Relaxed structures from a DFT study of SiH2I2 adsorbed on Si-terminated TaSi2(10-12)

They can include metastable forms and reference structures, such as a clean host or a free molecule. Learned potentials proposed many of the starting structures, and made any amorphous part.

A slab (H2I2Si61Ta27), relaxed in rev-vdW-DF2 with the first 45 atoms held:
92
Lattice="14.3049 0 0 -4.6427 10.6756 0 0 0 25" pbc="T T F"
Si 10.787 1.638 6
Si 6.519 2.264 6.038
Si -0.298 5.197 6
Si 9.74 5.822 6.038
Si 2.923 8.755 6
Si -1.344 9.381 6.038
Si 13.721 0.529 6.488
Si 2.636 4.087 6.488
Si 5.857 7.646 6.488
Ta 8.317 0.564 6.88
Si 4.068 1.101 6.86
Ta 11.538 4.123 6.88
Si 7.289 4.66 6.86
Ta 0.454 7.681 6.88
Si 10.509 8.218 6.86
Ta 0.257 3.004 7.31
Ta 3.478 6.563 7.31
Ta 6.698 10.121 7.31
Ta 1.67 0.107 7.74
Ta 4.891 3.665 7.74
Ta 8.112 7.224 7.74
Si 9.069 3.049 7.759
Si -2.015 6.607 7.759
Si 1.205 10.166 7.759
Si 12.182 1.921 8.132
Si 1.098 5.48 8.132
Si 4.319 9.038 8.132
Si 6.761 2.045 8.581
Si 2.493 2.671 8.62
Si 9.981 5.604 8.581
Si 5.714 6.229 8.62
Si -1.103 9.162 8.581
Si 8.935 9.788 8.62
Si 9.695 0.936 9.069
Si -1.389 4.494 9.069
Si 1.831 8.053 9.069
Si 0.042 1.508 9.442
Si 3.263 5.067 9.442
Si 6.483 8.625 9.442
Ta 4.291 0.971 9.461
Ta 7.512 4.53 9.461
Ta 10.733 8.088 9.461
Ta 10.536 3.411 9.891
Ta -0.548 6.97 9.891
Ta 2.672 10.528 9.891
Ta 11.95 0.515 10.297
Si 5.039 3.439 10.311
Ta 0.863 4.073 10.302
Si 8.28 7.001 10.341
Ta 4.084 7.639 10.3
Si -2.808 10.568 10.313
Si 8.176 2.33 10.698
Si 11.402 5.882 10.739
Si 0.313 9.446 10.687
Si 12.772 3.089 11.172
Si 5.909 6.009 11.195
Si 1.701 6.642 11.163
Si 9.133 9.549 11.23
Si 4.908 10.202 11.175
Si 2.7 2.454 11.262
Si 5.642 1.362 11.718
Si 8.877 4.918 11.694
Si -2.225 8.466 11.716
Ta 0.259 1.414 12.029
Ta 3.507 4.964 12.027
Ta 6.708 8.53 12.015
Si 10.415 1.896 12.197
Si -0.65 5.463 12.19
Si 2.547 9.037 12.203
Ta 3.332 0.225 12.403
Ta 6.532 3.803 12.38
Ta 9.745 7.343 12.548
Ta 7.907 0.898 12.829
Ta 0.068 8.041 12.822
Si 12.185 0.244 12.937
Si 1.14 3.828 12.945
Ta 11.133 4.471 12.929
Si 4.353 7.369 12.948
Si 7.256 6.261 13.213
Si -3.681 9.877 13.159
Si 4.141 2.666 13.251
Si 12.765 2.619 13.573
Si 8.818 3.233 13.56
Si 1.695 6.218 13.57
Si -2.088 6.888 13.604
Si 4.848 9.72 13.585
Si 1.012 10.426 13.614
H 9.851 8.714 14.026
H 10.998 4.799 14.834
Si 9.912 6.027 14.845
I 8.203 4.875 16.4
I -3.101 7.272 16.663

A slab (H2I2Si61Ta27), relaxed in rev-vdW-DF2 with the first 45 atoms held:
92
Lattice="14.3049 0 0 -4.6427 10.6756 0 0 0 25" pbc="T T F"
Si 10.787 1.638 6
Si 6.519 2.264 6.038
Si -0.298 5.197 6
Si 9.74 5.822 6.038
Si 2.923 8.755 6
Si -1.344 9.381 6.038
Si 13.721 0.529 6.488
Si 2.636 4.087 6.488
Si 5.857 7.646 6.488
Ta 8.317 0.564 6.88
Si 4.068 1.101 6.86
Ta 11.538 4.123 6.88
Si 7.289 4.66 6.86
Ta 0.454 7.681 6.88
Si 10.509 8.218 6.86
Ta 0.257 3.004 7.31
Ta 3.478 6.563 7.31
Ta 6.698 10.121 7.31
Ta 1.67 0.107 7.74
Ta 4.891 3.665 7.74
Ta 8.112 7.224 7.74
Si 9.069 3.049 7.759
Si -2.015 6.607 7.759
Si 1.205 10.166 7.759
Si 12.182 1.921 8.132
Si 1.098 5.48 8.132
Si 4.319 9.038 8.132
Si 6.761 2.045 8.581
Si 2.493 2.671 8.62
Si 9.981 5.604 8.581
Si 5.714 6.229 8.62
Si -1.103 9.162 8.581
Si 8.935 9.788 8.62
Si 9.695 0.936 9.069
Si -1.389 4.494 9.069
Si 1.831 8.053 9.069
Si 0.042 1.508 9.442
Si 3.263 5.067 9.442
Si 6.483 8.625 9.442
Ta 4.291 0.971 9.461
Ta 7.512 4.53 9.461
Ta 10.733 8.088 9.461
Ta 10.536 3.411 9.891
Ta -0.548 6.97 9.891
Ta 2.672 10.528 9.891
Ta 11.952 0.521 10.309
Si 5.037 3.435 10.305
Ta 0.861 4.072 10.303
Si 8.293 7.008 10.341
Ta 4.083 7.641 10.298
Si -2.821 10.564 10.317
Si 8.179 2.328 10.697
Si 11.4 5.879 10.747
Si 0.315 9.448 10.682
Si 12.769 3.096 11.19
Si 5.897 6.004 11.187
Si 1.702 6.64 11.16
Si 9.129 9.546 11.246
Si 4.911 10.205 11.175
Si 2.698 2.456 11.266
Si 5.643 1.356 11.717
Si 8.879 4.905 11.686
Si -2.206 8.473 11.692
Ta 0.269 1.414 12.028
Ta 3.506 4.963 12.025
Ta 6.706 8.532 12.02
Si 10.416 1.907 12.202
Si -0.655 5.462 12.2
Si 2.552 9.04 12.204
Ta 3.329 0.228 12.397
Ta 6.53 3.795 12.365
Ta 9.77 7.336 12.543
Ta 7.907 0.901 12.835
Ta 0.081 8.049 12.814
Si 1.135 3.833 12.948
Si 4.349 7.373 12.943
Si 12.194 0.236 12.966
Ta 11.113 4.494 12.967
Si 4.16 2.668 13.245
Si 7.26 6.251 13.184
Si -3.691 9.853 13.184
Si 12.718 2.575 13.588
Si 8.813 3.241 13.555
Si 1.711 6.231 13.568
Si -2.067 6.928 13.604
Si 4.859 9.73 13.583
Si 1.012 10.427 13.617
H 9.456 7.772 14.346
Si 10.026 6.137 14.839
H 11.019 4.788 14.874
I 8.069 5.436 16.333
I -2.852 7.204 16.664

A slab (H2I2Si61Ta27), relaxed in rev-vdW-DF2 with the first 45 atoms held:
92
Lattice="14.3049 0 0 -4.6427 10.6756 0 0 0 25" pbc="T T F"
Si 10.787 1.638 6
Si 6.519 2.264 6.038
Si -0.298 5.197 6
Si 9.74 5.822 6.038
Si 2.923 8.755 6
Si -1.344 9.381 6.038
Si 13.721 0.529 6.488
Si 2.636 4.087 6.488
Si 5.857 7.646 6.488
Ta 8.317 0.564 6.88
Si 4.068 1.101 6.86
Ta 11.538 4.123 6.88
Si 7.289 4.66 6.86
Ta 0.454 7.681 6.88
Si 10.509 8.218 6.86
Ta 0.257 3.004 7.31
Ta 3.478 6.563 7.31
Ta 6.698 10.121 7.31
Ta 1.67 0.107 7.74
Ta 4.891 3.665 7.74
Ta 8.112 7.224 7.74
Si 9.069 3.049 7.759
Si -2.015 6.607 7.759
Si 1.205 10.166 7.759
Si 12.182 1.921 8.132
Si 1.098 5.48 8.132
Si 4.319 9.038 8.132
Si 6.761 2.045 8.581
Si 2.493 2.671 8.62
Si 9.981 5.604 8.581
Si 5.714 6.229 8.62
Si -1.103 9.162 8.581
Si 8.935 9.788 8.62
Si 9.695 0.936 9.069
Si -1.389 4.494 9.069
Si 1.831 8.053 9.069
Si 0.042 1.508 9.442
Si 3.263 5.067 9.442
Si 6.483 8.625 9.442
Ta 4.291 0.971 9.461
Ta 7.512 4.53 9.461
Ta 10.733 8.088 9.461
Ta 10.536 3.411 9.891
Ta -0.548 6.97 9.891
Ta 2.672 10.528 9.891
Ta 11.953 0.519 10.299
Si 5.061 3.445 10.323
Ta 0.856 4.082 10.296
Si 8.271 6.99 10.313
Ta 4.085 7.637 10.296
Si -2.814 10.559 10.304
Si 8.181 2.317 10.697
Si 11.407 5.879 10.714
Si 0.316 9.443 10.69
Si 12.781 3.078 11.124
Si 2.672 2.432 11.182
Si 1.684 6.648 11.168
Si 4.912 10.198 11.172
Si 5.885 6.003 11.261
Si 9.137 9.577 11.265
Si 5.639 1.363 11.737
Si -2.188 8.483 11.676
Si 8.921 4.876 11.763
Ta 0.295 1.393 12.002
Ta 3.473 4.96 12.009
Ta 6.723 8.537 12.017
Si -0.674 5.485 12.233
Si 2.525 9.036 12.206
Si 10.407 1.942 12.265
Ta 3.325 0.229 12.382
Ta 6.521 3.784 12.44
Ta 9.792 7.355 12.375
Ta 7.907 0.891 12.814
Ta 0.053 8.04 12.841
Si 12.19 0.261 12.943
Si 1.134 3.833 12.927
Ta 11.209 4.485 12.903
Si 4.311 7.364 12.942
Si 7.447 6.312 13.137
Si 4.005 2.67 13.196
Si -3.67 9.784 13.222
Si 12.896 2.646 13.483
Si 1.678 6.216 13.577
Si -2.209 6.949 13.612
Si 4.861 9.715 13.577
Si 1.017 10.422 13.635
Si 8.798 3.249 13.672
I 5.788 3.976 15.316
Si 8.649 4.163 15.845
I 11.319 4.508 15.921
H 8.372 5.613 16.055
H 8.502 3.357 17.092

A slab (H2I2Si61Ta27), relaxed in rev-vdW-DF2 with the first 45 atoms held:
92
Lattice="14.3049 0 0 -4.6427 10.6756 0 0 0 25" pbc="T T F"
Si 10.787 1.638 6
Si 6.519 2.264 6.038
Si -0.298 5.197 6
Si 9.74 5.822 6.038
Si 2.923 8.755 6
Si -1.344 9.381 6.038
Si 13.721 0.529 6.488
Si 2.636 4.087 6.488
Si 5.857 7.646 6.488
Ta 8.317 0.564 6.88
Si 4.068 1.101 6.86
Ta 11.538 4.123 6.88
Si 7.289 4.66 6.86
Ta 0.454 7.681 6.88
Si 10.509 8.218 6.86
Ta 0.257 3.004 7.31
Ta 3.478 6.563 7.31
Ta 6.698 10.121 7.31
Ta 1.67 0.107 7.74
Ta 4.891 3.665 7.74
Ta 8.112 7.224 7.74
Si 9.069 3.049 7.759
Si -2.015 6.607 7.759
Si 1.205 10.166 7.759
Si 12.182 1.921 8.132
Si 1.098 5.48 8.132
Si 4.319 9.038 8.132
Si 6.761 2.045 8.581
Si 2.493 2.671 8.62
Si 9.981 5.604 8.581
Si 5.714 6.229 8.62
Si -1.103 9.162 8.581
Si 8.935 9.788 8.62
Si 9.695 0.936 9.069
Si -1.389 4.494 9.069
Si 1.831 8.053 9.069
Si 0.042 1.508 9.442
Si 3.263 5.067 9.442
Si 6.483 8.625 9.442
Ta 4.291 0.971 9.461
Ta 7.512 4.53 9.461
Ta 10.733 8.088 9.461
Ta 10.536 3.411 9.891
Ta -0.548 6.97 9.891
Ta 2.672 10.528 9.891
Ta 11.946 0.515 10.303
Si 5.048 3.447 10.314
Ta 0.866 4.075 10.31
Si 8.26 6.998 10.309
Ta 4.085 7.629 10.296
Si -2.81 10.566 10.316
Si 8.174 2.325 10.7
Si 11.394 5.884 10.698
Si 0.322 9.445 10.725
Si 2.705 2.452 11.249
Si 12.777 3.076 11.18
Si 1.705 6.643 11.161
Si 9.141 9.579 11.242
Si 4.916 10.2 11.174
Si 5.923 6.021 11.266
Si 5.658 1.38 11.672
Si 8.861 4.92 11.723
Si -2.208 8.494 11.706
Ta 0.286 1.405 12.026
Ta 3.504 4.96 12.026
Ta 6.726 8.524 12.031
Si 2.552 9.055 12.126
Si 10.397 1.91 12.204
Si -0.657 5.452 12.206
Ta 3.34 0.236 12.407
Ta 6.542 3.794 12.39
Ta 9.761 7.357 12.375
Ta 7.889 0.898 12.844
Ta 11.124 4.438 12.836
Si 12.211 0.249 12.948
Si 4.334 7.391 12.932
Ta 0.053 8.066 12.941
Si 1.153 3.773 12.964
Si 4.145 2.665 13.244
Si -3.741 9.792 13.234
Si 7.366 6.222 13.253
Si -2.264 6.779 13.508
Si 12.736 2.607 13.585
Si 8.858 3.299 13.615
Si 1.665 6.143 13.551
Si 4.917 9.777 13.583
Si 0.973 10.544 13.743
H 1.153 8.867 14.212
Si -0.936 8.29 15.4
H -2.341 8.636 15.793
I 0.215 10.254 16.689
I -0.489 6.257 16.819

A slab (H2I2Si61Ta27), relaxed in rev-vdW-DF2 with the first 45 atoms held:
92
Lattice="14.3049 0 0 -4.6427 10.6756 0 0 0 25" pbc="T T F"
Si 10.787 1.638 6
Si 6.519 2.264 6.038
Si -0.298 5.197 6
Si 9.74 5.822 6.038
Si 2.923 8.755 6
Si -1.344 9.381 6.038
Si 13.721 0.529 6.488
Si 2.636 4.087 6.488
Si 5.857 7.646 6.488
Ta 8.317 0.564 6.88
Si 4.068 1.101 6.86
Ta 11.538 4.123 6.88
Si 7.289 4.66 6.86
Ta 0.454 7.681 6.88
Si 10.509 8.218 6.86
Ta 0.257 3.004 7.31
Ta 3.478 6.563 7.31
Ta 6.698 10.121 7.31
Ta 1.67 0.107 7.74
Ta 4.891 3.665 7.74
Ta 8.112 7.224 7.74
Si 9.069 3.049 7.759
Si -2.015 6.607 7.759
Si 1.205 10.166 7.759
Si 12.182 1.921 8.132
Si 1.098 5.48 8.132
Si 4.319 9.038 8.132
Si 6.761 2.045 8.581
Si 2.493 2.671 8.62
Si 9.981 5.604 8.581
Si 5.714 6.229 8.62
Si -1.103 9.162 8.581
Si 8.935 9.788 8.62
Si 9.695 0.936 9.069
Si -1.389 4.494 9.069
Si 1.831 8.053 9.069
Si 0.042 1.508 9.442
Si 3.263 5.067 9.442
Si 6.483 8.625 9.442
Ta 4.291 0.971 9.461
Ta 7.512 4.53 9.461
Ta 10.733 8.088 9.461
Ta 10.536 3.411 9.891
Ta -0.548 6.97 9.891
Ta 2.672 10.528 9.891
Ta 11.951 0.517 10.287
Si 5.065 3.45 10.306
Ta 0.863 4.078 10.288
Si 8.265 6.995 10.313
Ta 4.087 7.628 10.299
Si -2.8 10.57 10.331
Si 8.182 2.333 10.682
Si 11.387 5.886 10.684
Si 0.32 9.428 10.729
Si 2.703 2.459 11.206
Si 12.769 3.08 11.154
Si 5.924 6.01 11.245
Si 1.697 6.648 11.161
Si 4.92 10.194 11.155
Si 9.1 9.563 11.265
Si 5.652 1.341 11.741
Si 8.862 4.927 11.719
Si -2.203 8.466 11.721
Ta 0.267 1.441 11.996
Ta 3.492 4.982 12.016
Ta 6.716 8.515 12.02
Si 10.409 1.916 12.192
Si -0.635 5.422 12.156
Si 2.557 9.03 12.163
Ta 6.56 3.784 12.396
Ta 9.759 7.339 12.396
Ta 3.318 0.28 12.498
Ta 7.951 0.93 12.809
Ta 11.129 4.43 12.813
Si 12.174 0.261 12.931
Si 1.131 3.799 12.931
Si 4.35 7.401 12.945
Ta 0.051 7.995 12.909
Si 4.189 2.789 13.146
Si -3.662 9.944 13.151
Si 7.321 6.23 13.253
Si -2.2 6.683 13.499
Si 12.737 2.607 13.571
Si 8.884 3.305 13.606
Si 1.708 6.176 13.564
Si 4.926 9.771 13.56
Si 1.218 10.434 13.695
H 3.388 1.652 14.008
H -0.572 8.228 14.726
Si -0.755 9.842 14.71
I 9.788 8.58 15.174
I -1.026 10.121 17.139
